Relaxed structures from a DFT study of these cases:
- tricarbonyl(cycloheptatriene)molybdenum adsorbed on a full inhibitor layer of 3-hexyne (bound by hexyne → C6H9* + ½ H2; 3.3 per nm²) on bare Mo(110)
- the reaction Mo(cht)(CO)3 → Mo(cht)(CO)2* + CO* (Mo(cht)(CO)3 = tricarbonyl(cycloheptatriene)molybdenum) at a full inhibitor layer of 3-hexyne (bound by hexyne → C6H9* + ½ H2; 3.3 per nm²) on bare Mo(110)
- tricarbonyl(cycloheptatriene)molybdenum adsorbed on a full inhibitor layer of 3-hexyne (bound by hexyne → C6H9* + ½ H2; 3.3 per nm²), less one molecule per cell, on bare Mo(110)
- the reaction Mo(cht)(CO)3 → Mo(cht)(CO)2* + CO* (Mo(cht)(CO)3 = tricarbonyl(cycloheptatriene)molybdenum) at a full inhibitor layer of 3-hexyne (bound by hexyne → C6H9* + ½ H2; 3.3 per nm²), less one molecule per cell, on bare Mo(110)

They can include metastable forms and reference structures, such as a clean host or a free molecule. Learned potentials proposed many of the starting structures, and made any amorphous part.

A slab (C34H44Mo89O3), relaxed in r2SCAN+rVV10 with the first 44 atoms held:
170
Lattice="12.9631 0 0 -6.1003 11.8623 0 0 0 27.5" pbc="T T F"
Mo 6.482 0 6
Mo 9.15 0.539 6
Mo 11.819 1.078 6
Mo 1.525 1.618 6
Mo 4.194 2.157 6
Mo 6.863 2.696 6
Mo 9.532 3.235 6
Mo -0.762 3.774 6
Mo 1.906 4.314 6
Mo 4.575 4.853 6
Mo 7.244 5.392 6
Mo -3.05 5.931 6
Mo -0.381 6.47 6
Mo 2.288 7.01 6
Mo 4.957 7.549 6
Mo 7.625 8.088 6
Mo -2.669 8.627 6
Mo 0 9.166 6
Mo 2.669 9.706 6
Mo 5.338 10.245 6
Mo -4.957 10.784 6
Mo -2.288 11.323 6
Mo 0 0 8.223
Mo 2.669 0.539 8.223
Mo 5.338 1.078 8.223
Mo 8.007 1.618 8.223
Mo 10.676 2.157 8.223
Mo 0.381 2.696 8.223
Mo 3.05 3.235 8.223
Mo 5.719 3.774 8.223
Mo 8.388 4.314 8.223
Mo -1.906 4.853 8.223
Mo 0.763 5.392 8.223
Mo 3.431 5.931 8.223
Mo 6.1 6.47 8.223
Mo 8.769 7.01 8.223
Mo -1.525 7.549 8.223
Mo 1.144 8.088 8.223
Mo 3.813 8.627 8.223
Mo 6.482 9.166 8.223
Mo -3.813 9.706 8.223
Mo -1.144 10.245 8.223
Mo 1.525 10.784 8.223
Mo 4.194 11.323 8.223
Mo 9.159 0.536 10.429
Mo 11.822 1.068 10.396
Mo 6.869 2.705 10.405
Mo 1.893 4.333 10.42
Mo 7.636 8.059 10.44
Mo -2.68 8.665 10.432
Mo 0.021 9.19 10.44
Mo -2.29 11.338 10.442
Mo 1.522 1.628 10.462
Mo 4.2 2.154 10.46
Mo 9.524 3.232 10.476
Mo -0.758 3.773 10.474
Mo 4.563 4.85 10.475
Mo 7.236 5.4 10.48
Mo 9.909 5.931 10.499
Mo -0.386 6.47 10.47
Mo 2.268 7.008 10.468
Mo 4.951 7.543 10.487
Mo 2.668 9.7 10.476
Mo 5.351 10.244 10.478
Mo -4.951 10.771 10.463
Mo 0.371 11.848 10.461
Mo 5.296 1.084 12.548
Mo -1.499 7.743 12.51
Mo -3.792 9.767 12.539
Mo 2.667 0.557 12.629
Mo 7.981 1.508 12.617
Mo 10.698 2.141 12.599
Mo 0.349 2.744 12.597
Mo 5.718 3.763 12.614
Mo 6.505 9.109 12.622
Mo 1.531 10.73 12.609
Mo 4.25 11.266 12.626
Mo 0.046 0.044 12.668
Mo 3.008 3.189 12.655
Mo 8.372 4.197 12.673
Mo 0.629 5.506 12.708
Mo 3.452 5.916 12.654
Mo 6.127 6.412 12.664
Mo 8.826 6.972 12.683
Mo 1.251 8.131 12.685
Mo 3.837 8.627 12.681
Mo -1.129 10.259 12.734
Mo -2.011 4.795 12.812
C -0.961 6.326 14.042
C 9.049 2.547 14.118
C 4.07 4.26 14.15
C -2.389 6.531 14.087
C 5.925 10.728 14.145
C 5.031 5.301 14.215
C 4.92 9.735 14.238
C 10.029 3.545 14.337
C 0.345 6.682 14.605
H 0.483 7.816 14.612
C 8.332 1.509 14.84
C 3.481 3.158 14.883
H 8.642 7.144 14.862
C 6.87 11.534 14.889
O -1.003 10.538 14.996
H -4.608 9.986 15.13
H 8.971 0.708 15.22
C -3.309 6.821 15.243
H 4.218 2.443 15.251
H 6.517 2.574 15.294
H 1.457 3.767 15.284
H 6.088 6.831 15.269
H 12.546 0.526 15.408
H 3.865 8.308 15.446
C 5.496 5.933 15.514
C 4.343 9.289 15.574
C -4.919 10.919 15.621
H -4.052 11.591 15.637
H -0.696 2.535 15.665
H -2.676 8.838 15.655
C 7.184 1.843 15.754
C 2.278 3.251 15.784
C 10.477 3.727 15.788
H 9.423 5.902 15.784
H 3.518 9.976 15.8
H -1.928 4.657 15.902
H 7.202 4.673 15.903
H 6.601 0.949 15.979
H 1.934 2.247 16.046
C 0.781 6.201 15.974
H 4.612 6.307 16.048
H 1.87 6.198 16.075
H 10.844 1.623 16.184
H 0.422 5.19 16.162
C -2.825 7.901 16.191
C -0.871 10.649 16.158
C 11.358 2.583 16.271
H 9.587 3.795 16.426
C 6.315 5.036 16.428
H 6.213 8.679 16.499
H -1.87 7.615 16.641
H 7.517 2.27 16.713
H 2.499 3.783 16.72
C 5.316 9.251 16.746
H -5.154 10.671 16.664
H 5.734 4.172 16.755
H 0.366 6.842 16.76
H -3.548 8.07 16.99
H 1.409 8.882 16.981
H 5.632 10.258 17.018
H 2.386 11.034 17.137
H -1.313 2.726 17.315
H 6.639 5.59 17.313
H 4.847 8.791 17.62
O 4.29 1.876 17.789
C 4.72 0.809 17.889
C 1.246 9.398 17.925
C 1.768 10.732 17.975
Mo -0.593 10.881 18.074
C -2.403 10.21 18.516
H 0.032 7.813 18.591
H 7.954 0.866 18.656
C 0.455 8.772 18.866
O -3.44 9.84 18.859
C 1.442 11.752 18.883
C 0.533 11.695 19.988
C 0.39 9.162 20.322
H 6.332 0.798 20.381
C -0.11 10.576 20.479
H -0.3 8.49 20.832
H 1.369 9.04 20.802
H -0.895 10.748 21.206

A slab (C34H44Mo89O3), relaxed in r2SCAN+rVV10 with the first 44 atoms held:
170
Lattice="12.9631 0 0 -6.1003 11.8623 0 0 0 27.5" pbc="T T F"
Mo 6.482 0 6
Mo 9.15 0.539 6
Mo 11.819 1.078 6
Mo 1.525 1.618 6
Mo 4.194 2.157 6
Mo 6.863 2.696 6
Mo 9.532 3.235 6
Mo -0.762 3.774 6
Mo 1.906 4.314 6
Mo 4.575 4.853 6
Mo 7.244 5.392 6
Mo -3.05 5.931 6
Mo -0.381 6.47 6
Mo 2.288 7.01 6
Mo 4.957 7.549 6
Mo 7.625 8.088 6
Mo -2.669 8.627 6
Mo 0 9.166 6
Mo 2.669 9.706 6
Mo 5.338 10.245 6
Mo -4.957 10.784 6
Mo -2.288 11.323 6
Mo 0 0 8.223
Mo 2.669 0.539 8.223
Mo 5.338 1.078 8.223
Mo 8.007 1.618 8.223
Mo 10.676 2.157 8.223
Mo 0.381 2.696 8.223
Mo 3.05 3.235 8.223
Mo 5.719 3.774 8.223
Mo 8.388 4.314 8.223
Mo -1.906 4.853 8.223
Mo 0.763 5.392 8.223
Mo 3.431 5.931 8.223
Mo 6.1 6.47 8.223
Mo 8.769 7.01 8.223
Mo -1.525 7.549 8.223
Mo 1.144 8.088 8.223
Mo 3.813 8.627 8.223
Mo 6.482 9.166 8.223
Mo -3.813 9.706 8.223
Mo -1.144 10.245 8.223
Mo 1.525 10.784 8.223
Mo 4.194 11.323 8.223
Mo 9.162 0.533 10.43
Mo 11.819 1.068 10.403
Mo 6.873 2.697 10.408
Mo 1.895 4.335 10.422
Mo 7.636 8.06 10.437
Mo -2.679 8.665 10.429
Mo 0.023 9.188 10.436
Mo -2.291 11.339 10.441
Mo 1.521 1.629 10.463
Mo 4.197 2.154 10.458
Mo 9.526 3.227 10.476
Mo -0.757 3.772 10.477
Mo 4.564 4.85 10.472
Mo 7.236 5.4 10.47
Mo -3.051 5.931 10.492
Mo -0.384 6.47 10.469
Mo 2.272 7.008 10.474
Mo 4.953 7.544 10.486
Mo 2.669 9.701 10.478
Mo 5.352 10.244 10.478
Mo -4.951 10.771 10.461
Mo 0.37 11.849 10.461
Mo -1.497 7.743 12.503
Mo -3.793 9.767 12.534
Mo 2.665 0.56 12.625
Mo 5.293 1.084 12.551
Mo 7.962 1.519 12.633
Mo 10.68 2.139 12.612
Mo 0.346 2.746 12.596
Mo 5.714 3.761 12.598
Mo 8.367 4.216 12.65
Mo 6.511 9.109 12.619
Mo 1.533 10.729 12.605
Mo 4.245 11.263 12.639
Mo 0.039 0.044 12.667
Mo 3.013 3.196 12.653
Mo 0.631 5.507 12.712
Mo 3.467 5.919 12.67
Mo 6.123 6.409 12.658
Mo 8.823 6.972 12.679
Mo 1.253 8.128 12.687
Mo 3.841 8.627 12.683
Mo -1.127 10.259 12.73
Mo -2.009 4.798 12.804
C -0.971 6.332 14.035
C 9.023 2.59 14.117
C -2.398 6.536 14.077
C 4.067 4.271 14.161
C 5.086 5.255 14.238
C 4.948 9.712 14.243
C 5.93 10.727 14.151
C 10.017 3.574 14.33
C 0.33 6.677 14.613
H 0.481 7.81 14.615
H 8.624 7.151 14.833
C 8.206 1.661 14.871
C 3.466 3.164 14.879
C 6.869 11.545 14.89
O -0.994 10.53 14.987
H -4.591 10.017 15.137
H 6.539 2.974 15.247
H 1.442 3.807 15.218
C -3.326 6.836 15.225
H 8.753 0.819 15.3
H 4.193 2.45 15.27
H 12.532 0.532 15.409
H 6.088 6.728 15.429
H 4.035 8.183 15.437
C 5.709 5.703 15.555
H -2.677 8.852 15.607
C 4.418 9.204 15.576
C -4.903 10.956 15.615
H -4.042 11.636 15.606
C 7.091 2.176 15.749
H -0.735 2.538 15.685
C 2.227 3.249 15.732
H 6.598 5.09 15.74
C 10.454 3.754 15.784
H 9.404 5.923 15.774
H 3.539 9.808 15.816
H 1.849 2.245 15.938
H -1.937 4.674 15.904
H 6.383 1.38 15.99
C 0.72 6.207 16
H 1.804 6.208 16.139
C -0.803 10.631 16.141
H 10.784 1.641 16.165
H 0.359 5.196 16.185
C -2.855 7.932 16.162
C 11.309 2.593 16.273
H 9.559 3.837 16.414
H 6.322 8.712 16.5
H 3.875 6.214 16.599
H -1.919 7.644 16.647
H 7.459 2.587 16.703
H 2.413 3.739 16.698
C 5.395 9.237 16.744
H -5.12 10.725 16.668
C 4.788 5.639 16.767
H 0.273 6.856 16.763
H 1.607 8.97 16.839
H 2.45 11.188 16.841
H -3.598 8.131 16.935
H 4.5 4.608 16.978
H 5.656 10.264 17.002
H -1.381 2.721 17.324
H 4.954 8.762 17.624
H 5.287 6.044 17.65
C 1.926 10.879 17.738
O 4.112 1.709 17.807
C 1.493 9.513 17.774
C 4.689 0.712 17.89
Mo -0.419 10.882 18.034
H 8.039 1.039 18.341
C 7.713 0.048 18.637
H 0.449 7.885 18.601
C -2.11 10.027 18.616
C 0.828 8.88 18.803
O -3.061 9.538 19.043
C 0.797 11.84 19.812
H 6.562 0.936 20.195
C 0.874 9.323 20.245
C 0.281 10.701 20.397
H 1.903 9.296 20.625
H 0.295 8.623 20.845
H -0.449 10.845 21.184

A slab (C24H36Mo88), relaxed in r2SCAN+rVV10 with the first 44 atoms held:
148
Lattice="12.9631 0 0 -6.1003 11.8623 0 0 0 25" pbc="T T F"
Mo 6.482 0 6
Mo 9.15 0.539 6
Mo 11.819 1.078 6
Mo 1.525 1.618 6
Mo 4.194 2.157 6
Mo 6.863 2.696 6
Mo 9.532 3.235 6
Mo -0.762 3.774 6
Mo 1.906 4.314 6
Mo 4.575 4.853 6
Mo 7.244 5.392 6
Mo -3.05 5.931 6
Mo -0.381 6.47 6
Mo 2.288 7.01 6
Mo 4.957 7.549 6
Mo 7.625 8.088 6
Mo -2.669 8.627 6
Mo 0 9.166 6
Mo 2.669 9.706 6
Mo 5.338 10.245 6
Mo -4.957 10.784 6
Mo -2.288 11.323 6
Mo 0 0 8.223
Mo 2.669 0.539 8.223
Mo 5.338 1.078 8.223
Mo 8.007 1.618 8.223
Mo 10.676 2.157 8.223
Mo 0.381 2.696 8.223
Mo 3.05 3.235 8.223
Mo 5.719 3.774 8.223
Mo 8.388 4.314 8.223
Mo -1.906 4.853 8.223
Mo 0.763 5.392 8.223
Mo 3.431 5.931 8.223
Mo 6.1 6.47 8.223
Mo 8.769 7.01 8.223
Mo -1.525 7.549 8.223
Mo 1.144 8.088 8.223
Mo 3.813 8.627 8.223
Mo 6.482 9.166 8.223
Mo -3.813 9.706 8.223
Mo -1.144 10.245 8.223
Mo 1.525 10.784 8.223
Mo 4.194 11.323 8.223
Mo 9.156 0.535 10.434
Mo 11.823 1.068 10.401
Mo 6.866 2.706 10.404
Mo 1.896 4.329 10.422
Mo 7.635 8.059 10.441
Mo -2.692 8.654 10.423
Mo 0.028 9.192 10.435
Mo -2.287 11.344 10.436
Mo 1.516 1.632 10.463
Mo 4.199 2.151 10.461
Mo 9.525 3.232 10.48
Mo -0.762 3.775 10.478
Mo 4.561 4.848 10.477
Mo 7.236 5.401 10.482
Mo 9.907 5.928 10.51
Mo -0.385 6.464 10.464
Mo 2.273 7.005 10.464
Mo 4.951 7.541 10.488
Mo 2.67 9.699 10.474
Mo 5.351 10.244 10.481
Mo -4.951 10.775 10.473
Mo 0.384 11.859 10.45
Mo -1.495 7.729 12.494
Mo -3.786 9.754 12.544
Mo 2.684 0.539 12.642
Mo 5.307 1.065 12.578
Mo 7.977 1.51 12.611
Mo 10.697 2.149 12.607
Mo 0.346 2.739 12.595
Mo 5.716 3.746 12.609
Mo 6.512 9.111 12.617
Mo -1.119 10.265 12.586
Mo 1.508 10.733 12.641
Mo 4.242 11.267 12.624
Mo 0.066 0.039 12.686
Mo 3.011 3.179 12.664
Mo 8.372 4.198 12.682
Mo 0.636 5.506 12.7
Mo 3.457 5.909 12.653
Mo 6.134 6.411 12.666
Mo 8.835 6.975 12.691
Mo 1.242 8.14 12.688
Mo 3.826 8.618 12.681
Mo -2.016 4.794 12.837
C -0.936 6.317 14.044
C 9.021 2.549 14.129
C -2.356 6.567 14.109
C 5.841 10.772 14.13
C 4.073 4.264 14.154
C 5.053 5.288 14.208
C 4.932 9.689 14.221
C 10.008 3.541 14.348
C 0.374 6.707 14.583
H 0.471 7.846 14.588
C 8.361 1.456 14.827
C 3.496 3.16 14.892
C 6.815 11.486 14.913
H 8.762 7.298 14.969
H 9.055 0.691 15.173
H 4.236 2.442 15.253
H 1.474 3.772 15.321
H 6.182 6.77 15.267
C -3.184 6.97 15.308
H -4.838 9.809 15.266
H 12.565 0.548 15.364
H 6.464 2.34 15.356
C 5.574 5.879 15.505
H 3.882 8.28 15.462
H -2.38 8.973 15.501
C 4.502 9.178 15.588
H -0.709 2.562 15.695
C 7.201 1.651 15.772
C 2.296 3.24 15.8
C 10.454 3.74 15.796
H 7.248 4.546 15.778
C -5.149 10.737 15.762
H -1.952 4.672 15.897
H 9.572 6.101 15.937
C 0.872 6.252 15.943
H 2.8 10.473 15.885
H -4.248 11.33 15.945
H 6.702 0.696 15.957
H 1.946 2.231 16.036
H 1.962 6.165 15.961
H 4.72 6.258 16.079
C -2.572 8.098 16.13
H 5.396 8.858 16.137
H 10.833 1.642 16.21
H 0.451 5.281 16.202
C 11.339 2.606 16.292
H 9.562 3.817 16.431
C 6.4 4.928 16.354
C 3.729 10.209 16.399
H 4.319 11.119 16.532
H -1.62 7.777 16.556
H 7.523 2.057 16.742
H 2.522 3.751 16.747
H 5.803 4.076 16.681
H 0.579 6.961 16.726
H 7.392 10.464 16.74
H -3.234 8.395 16.945
H 6.783 5.438 17.242
H -1.343 2.759 17.338
H 3.473 9.818 17.386

A slab (C34H44Mo89O3), relaxed in r2SCAN+rVV10 with the first 44 atoms held:
170
Lattice="12.9631 0 0 -6.1003 11.8623 0 0 0 27.5" pbc="T T F"
Mo 6.482 0 6
Mo 9.15 0.539 6
Mo 11.819 1.078 6
Mo 1.525 1.618 6
Mo 4.194 2.157 6
Mo 6.863 2.696 6
Mo 9.532 3.235 6
Mo -0.762 3.774 6
Mo 1.906 4.314 6
Mo 4.575 4.853 6
Mo 7.244 5.392 6
Mo -3.05 5.931 6
Mo -0.381 6.47 6
Mo 2.288 7.01 6
Mo 4.957 7.549 6
Mo 7.625 8.088 6
Mo -2.669 8.627 6
Mo 0 9.166 6
Mo 2.669 9.706 6
Mo 5.338 10.245 6
Mo -4.957 10.784 6
Mo -2.288 11.323 6
Mo 0 0 8.223
Mo 2.669 0.539 8.223
Mo 5.338 1.078 8.223
Mo 8.007 1.618 8.223
Mo 10.676 2.157 8.223
Mo 0.381 2.696 8.223
Mo 3.05 3.235 8.223
Mo 5.719 3.774 8.223
Mo 8.388 4.314 8.223
Mo -1.906 4.853 8.223
Mo 0.763 5.392 8.223
Mo 3.431 5.931 8.223
Mo 6.1 6.47 8.223
Mo 8.769 7.01 8.223
Mo -1.525 7.549 8.223
Mo 1.144 8.088 8.223
Mo 3.813 8.627 8.223
Mo 6.482 9.166 8.223
Mo -3.813 9.706 8.223
Mo -1.144 10.245 8.223
Mo 1.525 10.784 8.223
Mo 4.194 11.323 8.223
Mo 9.167 0.531 10.437
Mo 11.854 1.068 10.43
Mo 1.535 1.641 10.417
Mo 4.174 2.184 10.433
Mo 6.872 2.701 10.409
Mo -0.773 3.796 10.438
Mo 7.625 8.074 10.445
Mo -2.694 8.668 10.439
Mo 2.679 9.699 10.449
Mo 9.537 3.224 10.475
Mo 1.892 4.322 10.46
Mo 4.561 4.846 10.481
Mo 7.247 5.401 10.473
Mo 9.904 5.929 10.491
Mo -0.391 6.47 10.467
Mo 2.263 6.994 10.451
Mo 4.962 7.545 10.487
Mo 0.027 9.2 10.455
Mo 5.332 10.227 10.467
Mo -4.982 10.778 10.452
Mo -2.284 11.331 10.475
Mo 0.39 11.847 10.469
Mo -1.517 7.691 12.487
Mo 12.902 0.032 12.57
Mo 2.679 0.508 12.621
Mo 5.375 1.137 12.589
Mo 10.683 2.144 12.614
Mo 0.42 2.689 12.63
Mo 5.761 3.766 12.627
Mo 3.468 5.888 12.639
Mo 1.23 8.108 12.616
Mo 3.771 8.587 12.63
Mo 1.512 10.802 12.644
Mo 4.238 11.265 12.647
Mo 8.006 1.563 12.663
Mo 3.068 3.156 12.743
Mo 8.397 4.216 12.666
Mo 0.656 5.515 12.741
Mo 6.156 6.445 12.654
Mo 8.847 6.918 12.665
Mo 6.553 9.126 12.708
Mo -3.874 9.667 12.657
Mo -1.957 4.798 12.803
Mo -1.139 10.235 12.775
C 4.179 4.291 14.129
C -0.935 6.32 14.058
C -2.359 6.526 14.119
C 9.106 2.622 14.151
C 5.093 5.361 14.199
C 4.676 9.699 14.197
C 5.801 10.583 14.174
C -2.887 11.058 14.215
C 5.69 0.032 14.327
C 10.143 3.554 14.354
C 0.315 1.934 14.468
H 0.405 7.929 14.487
O -2.801 9.767 14.474
O 0.296 10.796 14.462
C 0.358 6.789 14.592
C 7.038 10.325 14.832
H -5.207 11.143 14.837
C 8.35 1.636 14.886
H 8.945 7.547 15.036
Mo 4.008 0.805 15.135
C 3.603 3.33 15.079
H 8.93 0.791 15.243
H 6.103 6.926 15.213
H 3.308 8.362 15.176
H 1.8 4.417 15.281
C -3.235 6.818 15.322
H 6.633 2.821 15.374
C 5.512 6.037 15.489
C 4.036 9.145 15.458
O 0.321 1.546 15.574
H -1.173 4.003 15.624
H 9.181 5.913 15.598
H 4.444 2.935 15.686
H 2.491 10.636 15.695
C 7.307 2.108 15.85
C 10.748 3.702 15.753
C 2.492 3.892 15.935
H 7.23 4.842 16.017
H 4.607 6.429 15.968
C 0.806 6.555 16.024
H 6.689 8.504 15.982
H 10.966 1.565 16.113
H 1.893 6.615 16.11
H 4.775 8.644 16.083
C 7.213 9.453 16.051
H 6.706 1.278 16.212
H -4.694 9.226 16.195
H -1.297 10.131 16.154
H 10.259 4.532 16.27
H -1.896 8.231 16.27
C 3.311 10.207 16.275
H 0.488 5.579 16.392
H 1.916 3.138 16.466
C 6.32 5.221 16.483
C -2.497 7.363 16.538
H -3.557 10.753 16.647
H 3.995 11.013 16.554
C 10.689 2.468 16.654
H 7.745 2.602 16.728
H 2.883 4.614 16.665
H 0.377 7.316 16.686
C -1.408 11.075 16.675
H 5.757 4.365 16.862
H -1.834 6.598 16.947
C -2.758 11.438 16.89
H 6.858 9.974 16.951
H 9.7 2.321 17.083
H 0.686 11.086 17.081
H 1.946 1.173 17.198
H 2.895 9.773 17.188
C 2.987 0.886 17.304
H 6.603 5.845 17.335
H -3.202 7.659 17.318
H 11.4 2.587 17.475
C -0.252 11.247 17.631
C 3.87 1.823 17.838
H 3.454 2.817 17.957
H -0.294 10.388 18.322
C 5.989 0.614 18.442
C 5.146 1.663 18.47
H 6.912 0.692 19.01
H 5.466 2.531 19.041

A slab (C34H44Mo89O3), relaxed in r2SCAN+rVV10 with the first 44 atoms held:
170
Lattice="12.9631 0 0 -6.1003 11.8623 0 0 0 27.5" pbc="T T F"
Mo 6.482 0 6
Mo 9.15 0.539 6
Mo 11.819 1.078 6
Mo 1.525 1.618 6
Mo 4.194 2.157 6
Mo 6.863 2.696 6
Mo 9.532 3.235 6
Mo -0.762 3.774 6
Mo 1.906 4.314 6
Mo 4.575 4.853 6
Mo 7.244 5.392 6
Mo -3.05 5.931 6
Mo -0.381 6.47 6
Mo 2.288 7.01 6
Mo 4.957 7.549 6
Mo 7.625 8.088 6
Mo -2.669 8.627 6
Mo 0 9.166 6
Mo 2.669 9.706 6
Mo 5.338 10.245 6
Mo -4.957 10.784 6
Mo -2.288 11.323 6
Mo 0 0 8.223
Mo 2.669 0.539 8.223
Mo 5.338 1.078 8.223
Mo 8.007 1.618 8.223
Mo 10.676 2.157 8.223
Mo 0.381 2.696 8.223
Mo 3.05 3.235 8.223
Mo 5.719 3.774 8.223
Mo 8.388 4.314 8.223
Mo -1.906 4.853 8.223
Mo 0.763 5.392 8.223
Mo 3.431 5.931 8.223
Mo 6.1 6.47 8.223
Mo 8.769 7.01 8.223
Mo -1.525 7.549 8.223
Mo 1.144 8.088 8.223
Mo 3.813 8.627 8.223
Mo 6.482 9.166 8.223
Mo -3.813 9.706 8.223
Mo -1.144 10.245 8.223
Mo 1.525 10.784 8.223
Mo 4.194 11.323 8.223
Mo 9.148 0.531 10.428
Mo 11.826 1.07 10.42
Mo 6.866 2.705 10.401
Mo -0.778 3.803 10.437
Mo 7.634 8.079 10.429
Mo -2.689 8.658 10.421
Mo -4.99 10.78 10.447
Mo -2.254 11.323 10.435
Mo 1.514 1.653 10.454
Mo 4.176 2.17 10.454
Mo 9.53 3.236 10.471
Mo 1.9 4.322 10.472
Mo 4.55 4.843 10.493
Mo 7.25 5.401 10.469
Mo 9.906 5.932 10.491
Mo -0.384 6.464 10.461
Mo 2.264 6.992 10.459
Mo 4.956 7.539 10.469
Mo 0.044 9.193 10.457
Mo 2.68 9.694 10.451
Mo 5.353 10.247 10.482
Mo 0.392 11.837 10.476
Mo -1.508 7.691 12.477
Mo 2.653 0.399 12.56
Mo 5.373 1.168 12.611
Mo 8.017 1.554 12.65
Mo 10.724 2.144 12.589
Mo 0.413 2.687 12.631
Mo 5.774 3.778 12.617
Mo 6.16 6.455 12.628
Mo 1.249 8.115 12.629
Mo 3.794 8.583 12.63
Mo 6.516 9.128 12.626
Mo -3.873 9.617 12.607
Mo 4.189 11.271 12.602
Mo 8.41 4.196 12.675
Mo 0.667 5.498 12.727
Mo 3.479 5.907 12.651
Mo 8.839 6.915 12.673
Mo -1.155 10.245 12.747
Mo 1.481 10.812 12.697
Mo 0.024 0.047 12.821
Mo -1.951 4.789 12.801
Mo 3.071 3.12 12.9
C -0.919 6.327 14.04
C 1.494 1.628 14.081
C 9.151 2.556 14.135
C -2.346 6.524 14.103
C 4.266 4.34 14.167
C 5.166 5.419 14.203
C 4.782 9.619 14.191
C 5.597 10.77 14.178
C -2.873 10.962 14.165
C 10.108 3.573 14.341
C 5.545 0.043 14.465
H 0.442 7.916 14.493
O -2.712 9.703 14.455
O 0.165 10.834 14.526
C 0.373 6.774 14.582
Mo 3.838 0.976 14.835
C 8.52 1.484 14.876
H 8.924 7.51 15.009
C 6.533 11.366 15.039
H 9.211 0.676 15.115
C 3.697 3.392 15.093
O 1.771 1.407 15.308
C -3.213 6.83 15.311
H 6.274 6.902 15.281
H 3.662 8.192 15.347
H 12.437 0.513 15.379
C 5.676 6.005 15.51
C 4.275 9.088 15.526
H 4.532 2.79 15.565
H 1.793 4.202 15.604
H 9.257 5.915 15.644
H 7.565 9.542 15.554
H 6.763 2.433 15.694
H -0.619 2.561 15.732
C 10.566 3.786 15.785
H 7.334 4.645 15.754
H 2.562 10.393 15.785
H -1.827 4.711 15.864
C 7.559 1.758 15.999
C 0.813 6.506 16.009
C 7.389 10.544 15.958
C 2.703 3.894 16.114
H 4.819 6.367 16.089
H 1.899 6.558 16.099
H 5.137 8.753 16.113
H -4.611 11.029 16.112
H -1.86 8.302 16.152
H 10.893 1.697 16.276
C 11.425 2.649 16.319
H 0.486 5.522 16.347
C 3.461 10.094 16.33
H 7.096 0.836 16.352
H 9.678 3.896 16.419
C 6.514 5.055 16.35
C -2.482 7.473 16.486
H 4.048 10.992 16.543
H 5.922 4.216 16.719
H 3.103 4.761 16.653
H 0.385 7.25 16.69
H -0.379 9.982 16.656
H -2.744 10.666 16.736
H 2.421 3.134 16.839
H 8.077 2.209 16.859
H 6.911 10.446 16.942
H -1.845 6.737 16.978
H 6.938 5.575 17.214
H -3.196 7.854 17.22
C -1.994 11.307 17.188
H 2.722 1.032 17.317
H 3.153 9.656 17.283
H -1.259 2.835 17.36
C -0.694 10.717 17.39
C 3.75 0.737 17.509
H 4.419 2.758 17.89
C 4.615 1.717 18.127
H 1.137 10.582 18.408
C 0.142 11.017 18.397
C 5.612 1.443 18.986
H 6.256 2.248 19.324
C 5.842 0.061 19.525
H -1.19 11.554 19.971
H 6.602 0.071 20.305
